Relaxed structures: Fd-3m TiW(100) [bcc (100)] on F-43m BAs(100)

5 cells of TiW(100) on 8 of BAs(100), with [031] along [001]; the film is strained by −4.6% and −4.6% in the plane and +5.1% along its normal. The learned potential PET-MAD placed the film on the substrate, for up to three pairs of terminations. DFT then relaxed up to 6 Å on each side of the interface, with the rest of the substrate held and the rest of the film rigid, and the same atoms of each slab alone.

The interface (80 As, 80 B, 40 Ti and 40 W atoms), relaxed in r2SCAN+rVV10:
240
Lattice="6.7606 6.7606 0 -6.7606 6.7606 0 0 0 50.4" pbc="T T F"
B 3.373 3.38 6.983
B 3.373 10.141 6.983
B -3.377 6.761 7.211
B 3.384 6.761 7.211
As 0.004 2.063 7.882
As 0.002 4.701 7.883
As 0.004 8.824 7.882
As 0.002 11.462 7.883
As -3.378 5.024 8.064
As 3.382 5.024 8.064
As -3.376 8.499 8.064
As 3.384 8.499 8.064
B -1.571 1.747 9.219
B 1.58 1.749 9.216
B -1.573 5.011 9.221
B 1.578 5.013 9.219
B -1.571 8.507 9.219
B 1.58 8.509 9.216
B -1.573 11.772 9.221
B 1.578 11.774 9.219
As -5.111 6.762 10.349
As 1.65 6.762 10.349
As -1.649 6.76 10.351
As 5.112 6.76 10.351
As -1.71 3.379 10.459
As 1.713 3.381 10.458
As -1.71 10.14 10.459
As 1.713 10.142 10.458
B -3.38 6.76 11.542
B 3.38 6.76 11.542
B 0 0 11.588
B -3.38 3.38 11.636
B 0.001 3.38 11.614
B 3.381 3.38 11.636
B 0 6.761 11.588
B 0.001 10.141 11.614
As 0 1.69 12.785
As -3.38 5.07 12.785
As 0 5.07 12.785
As 3.38 5.07 12.785
As -3.38 8.451 12.785
As 0 8.451 12.785
As 3.38 8.451 12.785
As 0 11.831 12.785
B -1.69 1.69 13.98
B 1.69 1.69 13.98
B -5.07 5.07 13.98
B -1.69 5.07 13.98
B 1.69 5.07 13.98
B 5.07 5.07 13.98
B -1.69 8.451 13.98
B 1.69 8.451 13.98
As -1.69 3.38 15.175
As 1.69 3.38 15.175
As -5.07 6.761 15.175
As -1.69 6.761 15.175
As 1.69 6.761 15.175
As 5.07 6.761 15.175
As -1.69 10.141 15.175
As 1.69 10.141 15.175
B 0 0 16.37
B -3.38 3.38 16.37
B 0 3.38 16.37
B 3.38 3.38 16.37
B -3.38 6.761 16.37
B 0 6.761 16.37
B 3.38 6.761 16.37
B 0 10.141 16.37
As 0 1.69 17.565
As -3.38 5.07 17.565
As 0 5.07 17.565
As 3.38 5.07 17.565
As -3.38 8.451 17.565
As 0 8.451 17.565
As 3.38 8.451 17.565
As 0 11.831 17.565
B -1.69 1.69 18.761
B 1.69 1.69 18.761
B -5.07 5.07 18.761
B -1.69 5.07 18.761
B 1.69 5.07 18.761
B 5.07 5.07 18.761
B -1.69 8.451 18.761
B 1.69 8.451 18.761
As -1.69 3.38 19.956
As 1.69 3.38 19.956
As -5.07 6.761 19.956
As -1.69 6.761 19.956
As 1.69 6.761 19.956
As 5.07 6.761 19.956
As -1.69 10.141 19.956
As 1.69 10.141 19.956
B 0 0 21.151
B -3.38 3.38 21.151
B 0 3.38 21.151
B 3.38 3.38 21.151
B -3.38 6.761 21.151
B 0 6.761 21.151
B 3.38 6.761 21.151
B 0 10.141 21.151
As 0 1.69 22.346
As -3.38 5.07 22.346
As 0 5.07 22.346
As 3.38 5.07 22.346
As -3.38 8.451 22.346
As 0 8.451 22.346
As 3.38 8.451 22.346
As 0 11.831 22.346
B -1.69 1.69 23.541
B 1.69 1.69 23.541
B -5.07 5.07 23.541
B -1.69 5.07 23.541
B 1.69 5.07 23.541
B 5.07 5.07 23.541
B -1.69 8.451 23.541
B 1.69 8.451 23.541
As -1.69 3.38 24.736
As 1.69 3.38 24.736
As -5.07 6.761 24.736
As -1.69 6.761 24.736
As 1.69 6.761 24.736
As 5.07 6.761 24.736
As -1.69 10.141 24.736
As 1.69 10.141 24.736
B 0.001 0.009 25.913
B -3.374 3.389 25.943
B 0.002 3.38 25.905
B -3.395 6.764 25.941
B -0.001 6.763 25.906
B 3.373 6.756 25.943
B -3.366 10.139 25.941
B -0.001 10.134 25.911
As 0.006 1.703 27.104
As 0.001 5.071 27.071
As 3.396 5.061 27.148
As -0.008 8.442 27.102
As -3.381 8.451 27.149
As 3.38 8.453 27.134
As 0 11.831 27.072
As -3.397 5.083 27.151
B -1.675 1.684 28.315
B 1.672 5.023 28.289
B -1.67 5.12 28.287
B 1.673 8.461 28.314
B 1.637 11.796 28.323
B -1.638 11.868 28.318
B 1.689 1.724 28.354
B -1.689 8.421 28.353
As -1.661 3.422 29.407
As 1.655 6.725 29.405
As -5.243 6.753 29.488
As 5.314 6.807 29.542
As -1.53 10.155 29.487
As 1.458 3.4 29.577
As -1.46 6.747 29.571
As 1.447 10.094 29.55
Ti -3.393 8.482 31.082
B -2.616 3.667 31.206
B -4.195 6.455 31.232
B 2.621 6.527 31.202
B -2.565 10.498 31.233
Ti 0.394 7.102 31.549
Ti -0.394 3.086 31.552
Ti 2.052 11.102 31.739
Ti 4.706 5.85 31.754
W 2.16 4.406 31.874
W -2.16 5.784 31.875
W -6.283 7.043 31.895
W -0.478 9.906 31.887
W 3.375 8.478 31.982
Ti 1.399 2.356 33.443
Ti -1.403 7.839 33.438
Ti -2.651 3.744 33.5
W -0.001 5.097 33.466
W -4.097 6.492 33.52
Ti 2.644 6.451 33.499
W -2.668 10.462 33.523
Ti 0 11.856 33.524
W 5.376 7.829 33.557
W 1.381 9.127 33.556
Ti 2.021 4.421 35.133
Ti -2.026 5.775 35.132
Ti -6.108 7.147 35.143
Ti -0.655 9.808 35.143
W -0.647 3.082 35.169
W 4.717 5.754 35.176
W 0.642 7.112 35.169
W -3.381 8.478 35.213
Ti 3.378 8.478 35.152
W 2.04 11.202 35.176
W 1.348 2.392 36.846
W -2.703 3.753 36.836
Ti -0.003 5.097 36.831
Ti -4.062 6.442 36.827
W 2.699 6.443 36.836
W -1.352 7.803 36.846
Ti 5.403 7.8 36.831
Ti 1.352 9.156 36.832
Ti -2.702 10.514 36.827
W -0.002 11.858 36.83
Ti -0.679 3.069 38.509
W 2.026 4.421 38.509
W -2.03 5.774 38.509
Ti 4.729 5.773 38.509
W -6.087 7.126 38.509
Ti 0.673 7.125 38.509
Ti -3.383 8.477 38.509
W 3.378 8.478 38.509
W -0.678 9.83 38.509
Ti 2.025 11.182 38.509
Ti 1.351 2.392 40.176
Ti -2.705 3.744 40.176
W -0.003 5.096 40.154
W -4.059 6.448 40.154
Ti 2.703 6.448 40.176
Ti -1.353 7.801 40.176
W 5.406 7.8 40.154
W 1.349 9.152 40.154
W -2.707 10.505 40.154
Ti -0.001 11.857 40.176
W -0.677 3.067 41.816
Ti 2.026 4.418 41.823
Ti -2.03 5.77 41.823
W 4.732 5.772 41.816
Ti -6.086 7.122 41.823
W 0.676 7.124 41.816
W -3.381 8.476 41.816
Ti 3.379 8.475 41.823
Ti -0.678 9.827 41.823
W 2.028 11.18 41.816
W 1.358 2.39 43.296
W -2.699 3.742 43.296
W 2.71 6.447 43.296
W -1.347 7.799 43.296
W 0.005 11.855 43.296
Ti -0.004 5.101 43.56
Ti -4.06 6.453 43.56
Ti 5.405 7.805 43.56
Ti 1.348 9.157 43.56
Ti -2.708 10.509 43.56

The strained slab of Fd-3m TiW(100) [bcc (100)] alone (40 Ti and 40 W atoms), relaxed in r2SCAN+rVV10:
80
Lattice="6.7606 6.7606 0 -6.7606 6.7606 0 0 0 25.6" pbc="T T F"
Ti -0.685 3.08 6.896
Ti 4.724 5.784 6.897
Ti 0.668 7.137 6.896
Ti -3.389 8.488 6.898
Ti 2.021 11.193 6.897
W 2.024 4.43 7.152
W -2.027 5.781 7.151
W -6.088 7.134 7.152
W 3.38 8.488 7.151
W -0.677 9.838 7.152
Ti 1.347 2.401 8.614
Ti -2.708 3.753 8.615
W -0.003 5.105 8.626
W -4.06 6.457 8.624
Ti 2.7 6.458 8.614
Ti -1.356 7.81 8.614
W 5.405 7.81 8.626
W 1.349 9.162 8.625
W -2.708 10.514 8.624
Ti -0.005 11.866 8.614
W -0.68 3.077 10.274
Ti 2.025 4.429 10.264
Ti -2.032 5.781 10.265
W 4.729 5.781 10.272
Ti -6.088 7.133 10.264
W 0.673 7.134 10.273
W -3.384 8.485 10.271
Ti 3.377 8.485 10.264
Ti -0.679 9.837 10.264
W 2.025 11.19 10.272
W 1.348 2.401 11.967
W -2.708 3.753 11.967
Ti -0.003 5.105 11.96
Ti -4.06 6.457 11.96
W 2.7 6.457 11.967
W -1.356 7.81 11.967
Ti 5.405 7.809 11.96
Ti 1.349 9.161 11.96
Ti -2.708 10.513 11.96
W -0.004 11.866 11.967
Ti -0.68 3.077 13.629
W 2.025 4.429 13.628
W -2.032 5.781 13.628
Ti 4.728 5.781 13.629
W -6.088 7.133 13.628
Ti 0.672 7.133 13.629
Ti -3.385 8.485 13.629
W 3.377 8.485 13.628
W -0.68 9.837 13.628
Ti 2.024 11.189 13.629
Ti 1.35 2.4 15.296
Ti -2.707 3.752 15.296
W -0.004 5.104 15.274
W -4.061 6.456 15.274
Ti 2.702 6.456 15.296
Ti -1.355 7.808 15.296
W 5.404 7.808 15.274
W 1.348 9.16 15.274
W -2.708 10.512 15.274
Ti -0.003 11.864 15.296
W -0.678 3.075 16.936
Ti 2.025 4.426 16.943
Ti -2.031 5.778 16.943
W 4.731 5.779 16.936
Ti -6.088 7.13 16.943
W 0.674 7.131 16.936
W -3.382 8.483 16.936
Ti 3.377 8.482 16.943
Ti -0.679 9.834 16.943
W 2.026 11.188 16.936
W 1.356 2.398 18.416
W -2.7 3.75 18.416
W 2.708 6.454 18.416
W -1.348 7.806 18.416
W 0.004 11.863 18.416
Ti -0.005 5.109 18.68
Ti -4.061 6.461 18.68
Ti 5.403 7.813 18.68
Ti 1.347 9.165 18.68
Ti -2.709 10.517 18.68

The interface (80 As, 80 B, 40 Ti and 40 W atoms), relaxed in r2SCAN+rVV10:
240
Lattice="6.7606 6.7606 0 -6.7606 6.7606 0 0 0 50.4" pbc="T T F"
As -3.383 4.646 6.773
As 3.378 4.646 6.773
As -3.382 8.892 6.772
As 3.379 8.892 6.772
B -4.37 5.006 8.516
B -2.394 5.01 8.517
B 2.39 5.006 8.516
B 4.367 5.01 8.517
B -4.374 8.517 8.51
B -2.389 8.52 8.513
B 2.387 8.517 8.51
B 4.371 8.52 8.513
As -4.964 6.762 9.393
As -1.793 6.765 9.391
As 1.796 6.762 9.393
As 4.967 6.765 9.391
As -1.741 3.385 9.527
As 1.741 3.38 9.528
As -1.741 10.146 9.527
As 1.741 10.141 9.528
B 0 0.001 10.536
B 0 6.762 10.536
B 0 3.382 10.648
B 0 10.142 10.648
B -3.379 3.38 10.83
B 3.381 3.38 10.83
B -3.379 6.762 10.768
B 3.382 6.762 10.768
As 0.001 1.676 11.833
As 0.001 5.089 11.833
As 0.001 8.436 11.833
As 0.001 11.85 11.833
As -3.38 5.082 11.938
As 3.381 5.082 11.938
As -3.38 8.44 11.938
As 3.381 8.44 11.938
B -1.69 1.69 13.076
B 1.69 1.69 13.076
B -5.07 5.07 13.076
B -1.69 5.07 13.076
B 1.69 5.07 13.076
B 5.07 5.07 13.076
B -1.69 8.451 13.076
B 1.69 8.451 13.076
As -1.69 3.38 14.271
As 1.69 3.38 14.271
As -5.07 6.761 14.271
As -1.69 6.761 14.271
As 1.69 6.761 14.271
As 5.07 6.761 14.271
As -1.69 10.141 14.271
As 1.69 10.141 14.271
B 0 0 15.467
B -3.38 3.38 15.467
B 0 3.38 15.467
B 3.38 3.38 15.467
B -3.38 6.761 15.467
B 0 6.761 15.467
B 3.38 6.761 15.467
B 0 10.141 15.467
As 0 1.69 16.662
As -3.38 5.07 16.662
As 0 5.07 16.662
As 3.38 5.07 16.662
As -3.38 8.451 16.662
As 0 8.451 16.662
As 3.38 8.451 16.662
As 0 11.831 16.662
B -1.69 1.69 17.857
B 1.69 1.69 17.857
B -5.07 5.07 17.857
B -1.69 5.07 17.857
B 1.69 5.07 17.857
B 5.07 5.07 17.857
B -1.69 8.451 17.857
B 1.69 8.451 17.857
As -1.69 3.38 19.052
As 1.69 3.38 19.052
As -5.07 6.761 19.052
As -1.69 6.761 19.052
As 1.69 6.761 19.052
As 5.07 6.761 19.052
As -1.69 10.141 19.052
As 1.69 10.141 19.052
B 0 0 20.247
B -3.38 3.38 20.247
B 0 3.38 20.247
B 3.38 3.38 20.247
B -3.38 6.761 20.247
B 0 6.761 20.247
B 3.38 6.761 20.247
B 0 10.141 20.247
As 0 1.69 21.442
As -3.38 5.07 21.442
As 0 5.07 21.442
As 3.38 5.07 21.442
As -3.38 8.451 21.442
As 0 8.451 21.442
As 3.38 8.451 21.442
As 0 11.831 21.442
B -1.69 1.69 22.637
B 1.69 1.69 22.637
B -5.07 5.07 22.637
B -1.69 5.07 22.637
B 1.69 5.07 22.637
B 5.07 5.07 22.637
B -1.69 8.451 22.637
B 1.69 8.451 22.637
As -1.69 3.38 23.832
As 1.69 3.38 23.832
As -5.07 6.761 23.832
As -1.69 6.761 23.832
As 1.69 6.761 23.832
As 5.07 6.761 23.832
As -1.69 10.141 23.832
As 1.69 10.141 23.832
B 0 0 25.028
B -3.38 3.38 25.028
B 0 3.38 25.028
B 3.38 3.38 25.028
B -3.38 6.761 25.028
B 0 6.761 25.028
B 3.38 6.761 25.028
B 0 10.141 25.028
As -0.018 1.686 26.216
As 0.017 5.08 26.208
As 3.375 5.072 26.247
As -0.009 8.442 26.192
As 3.41 8.444 26.218
As -3.425 8.455 26.215
As 0.018 11.842 26.204
As -3.376 5.058 26.253
B -1.73 8.428 27.345
B 1.704 8.417 27.334
B 1.628 1.68 27.424
B -1.639 5.098 27.403
B 1.666 11.817 27.449
B -1.644 11.852 27.385
B -1.663 1.682 27.453
B 1.66 5.091 27.456
As -1.612 10.132 28.512
As -1.584 3.438 28.616
As 1.592 3.367 28.647
As -1.657 6.794 28.593
As 1.653 6.83 28.642
As 1.617 10.02 28.578
As 5.123 6.719 28.685
As -5.139 6.76 28.653
B -3.392 3.422 29.603
B -3.342 10.161 29.598
B -3.377 6.824 29.719
B 3.361 6.774 29.779
B -0.043 7.459 29.782
B -0.022 9.261 29.813
B 0.018 13.203 29.967
B 0 3.477 30.121
As -3.736 5.058 30.842
As -2.95 8.624 30.845
As 3.985 8.699 30.817
As 2.969 4.942 30.872
Ti -1.219 10.95 31.177
Ti 0.556 5.703 31.421
Ti 1.686 9.675 31.583
Ti -0.535 1.365 31.681
W -0.53 8.278 31.881
W 1.624 2.811 31.95
W -1.514 4.145 31.968
W 0.701 12.453 31.97
W 3.396 6.885 32.251
Ti -3.21 6.835 32.394
Ti 2.686 4.77 33.545
Ti 4.155 8.982 33.585
Ti -0.001 10.323 33.614
W -3.969 4.785 33.704
Ti -1.139 6.125 33.695
W 5.45 6.192 33.676
Ti -5.399 7.618 33.731
W 1.386 7.588 33.655
W -2.64 9.022 33.66
W 0.066 3.497 33.808
W -3.313 6.882 35.332
Ti 3.406 6.882 35.273
Ti -0.623 8.26 35.288
W 2.084 9.607 35.325
Ti 0.726 12.292 35.312
W -0.651 1.446 35.403
Ti 2.106 2.84 35.371
Ti -1.974 4.171 35.385
W 0.756 5.556 35.433
W -1.997 10.946 35.37
Ti 0.051 3.493 37.04
Ti -4.013 4.854 37.002
W 2.756 4.863 37.04
W -1.3 6.222 37.021
Ti 5.456 6.2 37.014
W -5.35 7.554 37.012
Ti 1.402 7.592 37.012
Ti -2.64 8.914 37.003
W 4.097 8.908 37.023
W 0.05 10.269 37.011
Ti -0.626 1.477 38.692
W 2.079 2.83 38.692
W -1.977 4.182 38.692
Ti 0.726 5.534 38.692
Ti -3.33 6.886 38.692
W 3.431 6.886 38.692
W -0.625 8.238 38.692
Ti 2.079 9.59 38.692
Ti -1.978 10.942 38.692
W 0.727 12.295 38.692
W 0.051 3.504 40.337
W -4.006 4.856 40.337
W 5.459 6.209 40.337
W 1.403 7.561 40.337
W -2.654 8.913 40.337
Ti 2.756 4.857 40.359
Ti -1.3 6.209 40.359
Ti -5.356 7.561 40.359
Ti 4.109 8.913 40.359
Ti 0.052 10.265 40.359
W -0.623 1.476 41.999
Ti 2.08 2.827 42.006
Ti -1.976 4.179 42.006
W 0.729 5.532 41.999
W -3.327 6.884 41.999
Ti 3.432 6.883 42.006
Ti -0.624 8.235 42.006
W 2.081 9.588 41.999
W -1.975 10.941 41.999
Ti 0.728 12.291 42.006
W 2.763 4.855 43.479
W -1.293 6.207 43.479
W -5.35 7.559 43.479
W 4.115 8.911 43.479
W 0.059 10.263 43.479
Ti 0.05 3.509 43.743
Ti -4.007 4.862 43.743
Ti 5.458 6.214 43.743
Ti 1.402 7.566 43.743
Ti -2.654 8.918 43.743
